Relaxed structures: amorphous Zn56Si24W20 oxide

A learned potential made each cell by melting and quenching, and DFT then relaxed it at 0 K.

A cell of the glass, with its volume free (O63Si9W8Zn21), relaxed in r2SCAN+rVV10:
101
Lattice="11.0045 0 0 0 11.0045 0 0 0 11.0045" pbc="T T T"
Zn 3.514 0.97 0.098
O 8.232 10.869 0.182
O 7.994 2.958 0.303
O 6.603 5.508 0.292
O 10.879 3.005 0.411
O 3.788 5.819 0.535
O 9.859 8.521 0.453
O 0.833 6.406 0.605
Zn 7.333 1.266 1.14
O 7.124 8.334 1.055
Zn 10.017 6.679 1.251
O 3.176 8.611 1.496
O 2.367 3.836 1.687
Si 3.508 4.966 1.879
O 3.37 0.983 1.993
Zn 1.794 7.383 2.091
Zn 6.676 5.239 2.227
O 8.54 6.032 2.281
Zn 10.496 2.515 2.396
O 4.881 4.313 2.467
O 5.826 9.888 2.629
Zn 3.905 10.108 2.563
O 8.867 1.643 2.71
O 6.388 1.866 2.742
Zn 4.552 2.329 2.738
O -0.001 7.61 2.815
O 10.522 4.47 3.014
O 2.873 5.956 3.027
O 8.686 8.798 3.013
O 0.408 10.412 2.959
Zn 1.821 0.758 3.259
O 6.049 6.929 3.284
W 6.874 8.592 3.266
O 7.862 3.979 3.514
Zn 1.398 4.243 3.522
Si 9.109 5.099 3.476
Si 7.695 2.311 3.624
O 0.85 2.284 3.76
W 10.515 9.127 3.787
Zn 4.475 6.199 4.233
O 3.169 10.736 4.302
O 3.968 2.262 4.737
O 9.161 5.89 4.877
O 3.653 7.822 4.951
O 6.828 9.082 4.95
O 9.335 10.066 4.992
O 7.563 1.878 5.152
O 0.495 8.629 5.156
O 2.145 4.169 5.325
Si 3.811 0.696 5.441
O 4.801 4.764 5.496
Si 3.635 3.619 5.645
Zn 6.971 0.016 5.691
Zn 0.307 2.52 5.658
O 5.164 0.232 6.077
O 9.752 3.622 6.097
O 10.857 0.762 6.278
Si 9.646 5.246 6.323
O 2.601 0.94 6.521
Si 9.675 10.662 6.487
O 0.12 5.939 6.599
W 3.469 7.898 6.715
Zn 8.437 2.343 7.003
O 8.336 0.312 7.074
Zn 0.109 7.832 7.132
Zn 1.164 10.54 7.132
O 3.727 3.267 7.235
O 2.043 8.831 7.245
O 4.932 8.629 7.328
O 3.264 6.222 7.357
O 10.335 9.541 7.445
Zn 1.564 4.994 7.471
O 8.598 5.64 7.457
Zn 4.978 4.918 7.551
O 1.158 3.068 7.686
O 6.803 2.248 8.245
W 2.419 1.938 8.322
O 4.191 1.056 8.532
O 5.938 6.348 8.598
O 1.439 0.55 8.783
O 9.433 2.905 8.823
Zn 6.122 8.416 8.801
Zn 9.137 6.623 8.944
O 6.486 10.358 9.03
W 5.87 1.012 9.112
O 10.98 7.273 9.088
O 8.02 8.211 9.363
O 1.647 5.27 9.465
O 4.748 4.294 9.559
Si 1.17 6.744 10.039
O 2.693 2.479 10.07
O 2.321 7.901 10.055
W 5.234 5.84 10.26
W 9.407 3.55 10.448
O 4.853 7.831 10.365
O 9.365 5.352 10.481
O 3.734 10.206 10.489
O 5.676 1.43 10.858
Zn 1.627 3.95 10.893
Si 3.503 8.687 10.867
W 8.279 9.093 10.963

A cell of the glass, with its volume free (O60Si9W7Zn21), relaxed in r2SCAN+rVV10:
97
Lattice="10.9549 0 0 0 10.9549 0 0 0 10.9549" pbc="T T T"
Zn 4.22 0.038 0.066
O 2.421 4.024 0.244
Si 4.874 8.331 0.647
Zn 7.815 8.979 0.57
O 7.033 4.811 0.805
W 9.012 5.57 0.852
Zn 0.627 3.977 1.034
W 3.204 5.577 0.964
Zn 7.867 2.435 1.111
O 3.289 1.175 1.168
O 10.752 5.715 1.21
Zn 4.671 2.414 1.447
O 4.417 7.023 1.448
O 8.464 7.199 1.448
O 9.123 3.872 1.807
O 4.891 9.53 1.788
Zn 9.696 10.693 1.777
O 4.355 4.216 2.188
O 0.556 10.496 2.257
O 6.445 2.231 2.386
O 8.002 9.926 2.358
Zn 1.998 1.07 2.485
O 9.084 1.486 2.521
O 2.292 5.856 2.478
O 0.778 2.769 2.582
Zn 6.328 4.202 2.665
Zn 8.182 8.198 3.18
Zn 7.189 0.622 3.343
W 10.101 2.807 3.427
Si 5.118 9.256 3.375
O 6.18 7.959 3.498
Si 0.831 10.132 3.825
O 7.038 5.53 3.865
Zn 2.701 7.173 3.958
Zn 3.73 4.182 4.138
O 1.064 8.455 4.101
O 5.68 10.573 4.088
O 3.823 8.816 4.237
O 1.97 0.211 4.262
O 9.788 4.344 4.258
O 4.379 6.023 4.27
Si 5.875 6.549 4.361
O 9.418 7.38 4.364
O 10.33 9.969 4.646
O 10.343 1.807 4.849
O 5.282 3.172 5.006
Si 10.567 8.351 4.956
O 7.677 1.497 5.115
O 2.465 3.17 5.204
Zn 8.668 5.59 5.229
O 1.853 6.207 5.482
Zn 4.393 10.199 5.651
O 6.246 6.952 5.876
W 6.661 2.664 6.011
O 7.674 4.104 6.307
O 3.807 0.804 6.475
O 10.726 8.061 6.534
W 2.482 1.979 6.573
Zn 9.964 1.32 6.688
O 8.122 8.512 6.756
O 0.961 1.147 6.863
Si 6.549 8.146 6.922
O 5.603 9.447 6.929
W 2.408 6.149 7.168
O 9.102 6.103 7.151
O 3.998 5.334 7.257
Si 9.374 7.671 7.405
O 6.247 1.973 7.587
O 9.565 10.671 7.741
O 2.694 7.784 7.828
O 9.545 2.754 8.05
O 2.754 2.835 8.117
Zn 8.548 4.576 8.239
O 1.252 5.28 8.209
O 6.233 7.521 8.385
Zn 5.361 5.851 8.482
O 9.612 8.244 8.902
O 6.725 4.554 9.034
Zn 5.59 9.282 9.068
O 1.01 9.57 9.34
W 10.261 10.05 9.272
Zn 6.568 1.602 9.438
Zn 1.657 3.763 9.384
Si 9.86 2.3 9.59
O 10.67 0.893 9.744
Zn 2.266 8.203 9.694
O 5.754 10.934 9.95
O 9.027 5.497 10.06
O 8.384 2.106 10.279
O 10.885 3.359 10.267
Si 6.055 4.371 10.505
O 4.711 5.303 10.45
O 3.871 8.991 10.47
O 5.667 2.81 10.717
O 2.317 6.644 10.786
O 6.284 8.218 10.875
O 9.312 9.97 10.879

A cell of the glass, with its volume free (O63Si9W8Zn21), relaxed in r2SCAN+rVV10:
101
Lattice="11.4337 0 0 0 11.4337 0 0 0 11.4337" pbc="T T T"
O 10.467 9.227 0.188
Zn 7.753 4.129 0.477
W 2.809 10.326 0.522
O 8.603 5.781 0.832
Zn 5.759 9.178 0.794
O 2.866 0.605 0.984
O 10.063 0.68 0.995
Zn 8.892 9.001 1.064
Zn 0.935 4.268 1.331
O 5.426 7.41 1.423
O 7.903 2.461 1.507
O 10.537 3.453 1.645
Zn 7.121 6.7 1.585
O 0.882 10.681 1.799
O 6.32 4.668 1.913
O 0.417 6.03 1.917
O 3.088 9.167 1.87
W 9.537 1.999 2.032
O 6.237 10.487 2.062
Zn 9.891 5.499 2.165
Zn 4.051 7.607 2.623
O 8.289 8.051 2.629
Zn 2.18 0.28 3.026
O 1.539 3.725 3.076
O 0.712 8.313 3.115
O 10.077 9.83 3.119
Si 0.277 9.858 3.07
Si 1.1 6.77 3.204
Si 5.355 10.643 3.344
O 4.043 0.12 3.393
O 2.693 6.606 3.492
O 4.612 2.921 3.575
W 5.82 4.223 3.585
O 9.605 1.61 3.79
Si 9.056 8.78 3.848
O 9.452 5.239 4.008
O 4.923 9.138 4.027
O 0.888 10.703 4.308
O 5.1 5.636 4.379
O 7.17 3.666 4.605
O 0.449 6.102 4.553
O 6.202 11.417 4.575
O 2.207 1.573 4.653
Zn 4.399 1.439 4.77
W 1.612 3.242 4.766
O 9.82 7.747 4.827
O 8.118 9.705 4.751
Si 10.3 6.186 4.966
Zn 3.299 6.103 5.35
O 11.431 3.195 5.629
O 2.859 4.15 5.626
Si 4.635 9.095 5.641
Si 7.115 10.566 5.618
Zn 9.797 1.921 5.683
O 3.561 10.234 6.009
O 4.347 7.621 6.212
Zn 0.826 10.873 6.204
Zn 7.593 4.595 6.255
O 6.082 9.496 6.358
O 10.221 5.887 6.574
O 10.434 0.33 6.658
O 4.402 1.257 6.651
O 7.482 6.409 6.681
O 7.691 0.079 6.78
O 1.951 6.277 6.855
O 0.959 8.985 6.859
O 8.945 3.195 7.075
O 9.364 9.253 7.131
Si 3.499 11.407 7.192
Zn 10.751 4.204 7.273
Zn 6.003 7.318 7.261
O 1.974 0.315 7.444
Zn 9.056 7.297 7.367
O 6.451 3.54 7.573
W 1.479 7.639 7.878
W 9.452 10.831 7.937
Zn 4.799 2.58 8.045
O 4.426 10.825 8.405
Zn 6.292 11.22 8.402
W 7.794 2.612 8.615
O 0.404 3.451 8.589
O 8.923 1.186 8.798
O 2.903 8.043 8.864
O 0.112 7.158 8.952
O 6.07 8.183 9.01
O 6.334 1.59 9.091
O 3.191 2.56 9.065
O 7.795 10.193 9.059
O 10.613 10.457 9.198
O 8.746 7.695 9.267
Zn 4.353 9.118 9.333
W 1.522 2.658 9.738
Si 7.508 8.662 9.657
O 8.064 3.647 10.021
Zn 10.498 8.246 10.079
O 0.772 1.187 10.342
O 1.597 9.927 10.727
O 1.643 3.772 11.129
O 4.393 9.967 11.056
O 7.397 8.78 11.261
Zn 11.314 10.962 11.253

A cell of the glass, with its volume free (O60Si9W7Zn21), relaxed in r2SCAN+rVV10:
97
Lattice="11.0178 0 0 0 11.0178 0 0 0 11.0178" pbc="T T T"
O 0.363 0.458 0.036
O 8.587 3.57 0.085
W 4.257 0.868 0.173
O 6.158 2.018 0.204
Zn 7.384 10.341 0.169
O 8.705 0.772 0.762
O 1.592 3.89 1.311
W 10.308 0.165 1.367
Zn 7.767 2.503 1.425
W 6.056 5.417 1.364
Zn 1.171 5.729 1.363
O 9.705 9.342 1.382
O 6.685 7.066 1.519
O 4.238 0.716 1.933
O 4.382 5.244 1.88
O 6.905 9.999 1.969
O 0.361 7.226 2.116
O 7.034 4.384 2.36
Zn 3.007 3.843 2.476
O 0.65 10.062 2.622
O 10.61 1.377 2.67
Zn 7.451 8.397 2.775
Zn 6.135 0.426 2.872
O 7.425 1.955 3.231
W 10.873 8.503 3.281
O 4.212 7.873 3.44
O 9.178 7.904 3.716
O 4.017 3.042 3.983
Zn 0.442 0.489 4.141
O 2.666 5.169 4.055
O 9.189 3.727 4.532
O 6.744 7.522 4.479
O 5.307 0.358 4.602
Si 8.083 2.535 4.603
O 0.894 8.048 4.631
O 5.219 5.416 4.709
O 10.129 10.109 4.676
Si 3.876 4.438 4.847
Zn 3.727 1.4 4.937
W 4.945 7.411 4.903
Zn 1.592 6.325 5.13
O 7.506 10.037 5.145
O 8.904 1.301 5.25
O 1.897 0.619 5.265
Si 8.939 10.751 5.546
O 0.218 5.191 5.639
Zn 8.425 7.564 5.59
O 6.962 2.995 5.749
Si 5.998 10.434 5.704
Si 9.807 4.551 5.856
Zn 6.827 4.941 5.876
O 5.124 9.076 5.867
O 3.422 7.04 6.021
O 8.621 5.687 6.083
O 3.678 4.176 6.417
Si 2.1 0.421 6.902
O 6.112 6.546 6.902
O 3.58 1.134 6.966
O 6.177 0.157 7.135
O 9.09 10.715 7.139
O 9.889 3.558 7.159
Zn 6.922 1.966 7.441
Zn 2.849 8.291 7.397
O 8.701 8.208 7.469
O 2.109 9.949 7.52
O 0.964 1.063 7.844
Zn 0.552 2.905 7.821
Zn 2.727 5.322 7.751
Zn 3.789 2.789 7.867
O 1.654 6.881 8.085
Si 8.922 9.626 8.318
O 4.65 8.52 8.507
O 5.599 2.904 8.635
O 2.208 3.642 8.557
Zn 8.853 6.67 8.624
W 5.528 6.924 8.56
O 8.214 4.897 8.732
Zn 5.792 10.117 8.683
O 8.29 1.959 8.81
O 4.318 5.713 8.992
O 10.208 9.726 9.255
O 7.636 9.833 9.317
Zn 1.102 10.43 9.337
W 9.064 3.462 9.389
Si 1.067 7.048 9.611
O 6.902 7.05 9.64
O 10.85 3.394 9.675
O 10.426 6.862 9.741
Si 5.509 3.141 10.231
O 1.342 8.542 10.2
Zn 1.734 3.848 10.412
O 2.803 0.254 10.451
O 1.725 5.9 10.541
O 5.413 10.668 10.498
O 3.932 2.725 10.632
O 6.011 4.614 10.693
Zn 10.411 8.548 10.808

A cell of the glass, with its volume free (O63Si9W8Zn21), relaxed in r2SCAN+rVV10:
101
Lattice="10.9522 0 0 0 10.9522 0 0 0 10.9522" pbc="T T T"
O 7.712 4.303 0.248
O 5.916 6.208 0.169
O 3.227 1.166 0.317
Si 1.974 9.335 0.333
Zn 4.975 7.936 0.353
O 3.44 6.371 0.479
Zn 2.707 2.996 0.571
Si 9.371 7.331 0.624
O 3.583 9.286 0.632
Si 7.02 5.512 1.112
Zn 4.634 0.02 1.334
O 9.229 1.783 1.298
W 10.368 3.084 1.268
O 1.384 5.209 1.433
O 8.162 6.626 1.43
O 1.064 2.353 1.647
O 10.515 7.528 1.724
O 1.213 9.96 1.656
O 6.538 2.542 1.767
O 3.734 4.086 1.806
Si 2.966 5.528 1.782
O 5.965 9.506 1.879
O 9.814 4.286 2.496
Zn 1.285 0.679 2.597
O 6.638 5.114 2.651
Zn 10.937 5.886 2.746
Zn 10.616 9.256 2.668
O 8.696 9.418 2.776
O 4.538 1.111 3.002
O 3.106 6.352 3.195
Zn 4.357 3.077 3.312
W 7.023 9.405 3.328
Zn 7.122 3.389 3.424
O 10.536 0.295 3.759
Zn 2.694 8.239 3.79
O 3.752 9.716 3.822
Zn 7.679 6.231 3.906
O 6.702 7.859 4.143
O 0.785 8.495 4.138
Si 3.718 0.315 4.179
O 2.273 1.082 4.178
O 9.499 6.811 4.206
O 8.41 2.217 4.26
O 0.983 5.951 4.449
O 6.89 10.737 4.508
O 3.17 4.162 4.614
O 5.665 3.073 4.832
Si 2.547 5.642 4.794
W 9.827 1.432 4.948
O 0.077 2.697 5.223
O 7.728 4.834 5.294
Zn 6.14 1.265 5.409
W 10.687 7.523 5.36
O 3.476 6.935 5.499
O 4.303 0.608 5.694
Zn 1.729 1.831 5.924
O 9.745 8.873 5.967
Zn 4.183 3.604 6.177
O 9.455 0.741 6.598
O 2.096 5.397 6.553
O 10.41 6.085 6.691
O 1.257 8.011 6.683
O 1.354 0.14 6.781
W 7.105 4.074 6.781
O 7.125 2.236 6.871
Zn 3.177 10.671 7.052
O 5.479 4.629 7.234
Zn 10.764 10.164 7.219
O 2.804 2.834 7.276
W 2.914 7.28 7.294
Si 0.71 5.416 7.43
O 3.693 8.854 7.486
Zn 8.251 1.168 8.111
O 0.548 3.945 8.072
O 8.209 4.538 8.072
O 7.798 7.45 8.317
O 7.304 10.449 8.306
O 3.904 6.389 8.489
Si 1.94 3.219 8.61
O 1.263 6.466 8.606
O 9.776 9.354 8.665
O 3.853 0.409 8.779
W 7.904 8.902 9.211
O 1.573 1.812 9.315
Zn 0.001 7.97 9.252
Zn 5.504 10.597 9.31
O 8.002 2.146 9.71
Si 2.639 0.689 9.83
O 2.608 4.123 9.809
Zn 9.023 4.784 9.769
Zn 4.508 5.224 9.994
O 6.166 8.873 9.971
O 1.717 10.333 10.008
O 5.364 3.414 10.171
O 9.909 6.476 10.286
O 10.459 3.752 10.573
Zn 1.552 6.022 10.554
O 1.301 7.995 10.704
O 5.945 0.756 10.864
W 6.665 2.451 10.926
O 8.715 8.686 10.917

A cell of the glass, with its volume free (O60Si9W7Zn21), relaxed in r2SCAN+rVV10:
97
Lattice="10.8267 0 0 0 10.8267 0 0 0 10.8267" pbc="T T T"
O 2.336 9.06 0.114
Zn 2.75 7.168 0.463
O 3.539 3.096 0.611
Zn 7.424 6.989 0.729
O 0.707 6.882 0.802
Zn 5.821 10.011 0.802
O 4.65 0.629 1.046
Zn 0.481 8.965 0.964
O 6.195 2.763 1.173
O 9.553 4.679 1.533
O 9.742 1.602 1.55
O 6.555 5.589 1.714
O 4.027 6.608 1.668
O 9.72 9.757 1.87
W 0.222 5.564 1.975
O 1.676 4.646 2.302
O 8.427 7.471 2.428
O 6.758 9.555 2.436
Si 3.958 0.642 2.536
Si 5.157 5.895 2.508
Zn 3.146 3.542 2.558
O 2.74 1.681 2.818
Zn 8.053 4.919 2.82
O 1.27 8.974 2.868
O 3.696 9.919 2.896
W 8.498 9.176 2.966
O 4.722 4.429 3.137
W 9.43 1.837 3.264
O 7.923 2.877 3.332
Zn 6.003 2.969 3.442
O 10.651 6.379 3.47
O 5.104 1.112 3.691
O 10.604 3.115 3.71
O 5.626 6.854 3.747
O 8.197 0.283 3.79
W 2.369 9.306 4.232
Zn 6.316 10.532 4.172
O 10.587 0.722 4.397
Zn 1.334 1.892 4.51
O 7.742 5.135 4.699
O 9.129 8.872 4.741
O 3.747 8.242 4.875
O 2.456 0.071 5.014
Zn 10.544 7.444 4.995
Si 5.266 7.695 5.057
O 6.357 8.913 5.271
O 5.628 3.053 5.427
Zn 4.051 1.684 5.451
O 1.156 8.591 5.49
O 2.527 2.756 5.685
O 1.224 5.797 5.803
Zn 9.65 10.725 5.83
Zn 5.648 4.811 6.128
Si 8.426 5.162 6.129
Zn 6.756 1.904 6.312
O 9.267 6.589 6.305
Zn 7.991 8.284 6.326
O 5.333 6.745 6.356
O 8.343 1.113 6.648
O 9.713 4.187 6.556
O 5.031 0.89 6.973
W 0.255 5.371 7.166
O 7.313 4.872 7.274
O 4 4.87 7.399
Zn 1.222 8.55 7.422
O 10.18 9.709 7.396
Zn 2.815 3.266 7.468
O 3.023 7.763 7.541
O 1.192 4.202 8.067
Zn 8.836 1.972 8.207
W 4.056 6.504 8.202
O 0.282 6.898 8.218
O 7.993 8.113 8.205
O 6.166 9.805 8.283
Si 5.16 0.225 8.424
O 1.415 10.152 8.704
Si 10.555 10.264 8.891
O 5.576 7.249 8.961
Si 6.671 8.472 9.034
O 10.135 0.928 9.246
O 3.325 2.464 9.153
O 3.905 10.391 9.199
Zn 7.658 4.772 9.263
Zn 9.56 7.468 9.325
O 5.867 1.289 9.481
O 8.632 3.18 9.559
O 5.725 4.118 9.706
O 3.171 6.137 9.682
O 10.258 9.144 10.039
Si 2.486 10.32 9.952
O 8.414 6.251 10.155
Si 2.307 2.451 10.453
W 5.207 2.687 10.575
O 6.797 8.729 10.645
O 2.07 0.845 10.746
Zn 10.042 2.556 10.672
O 0.983 3.263 10.686
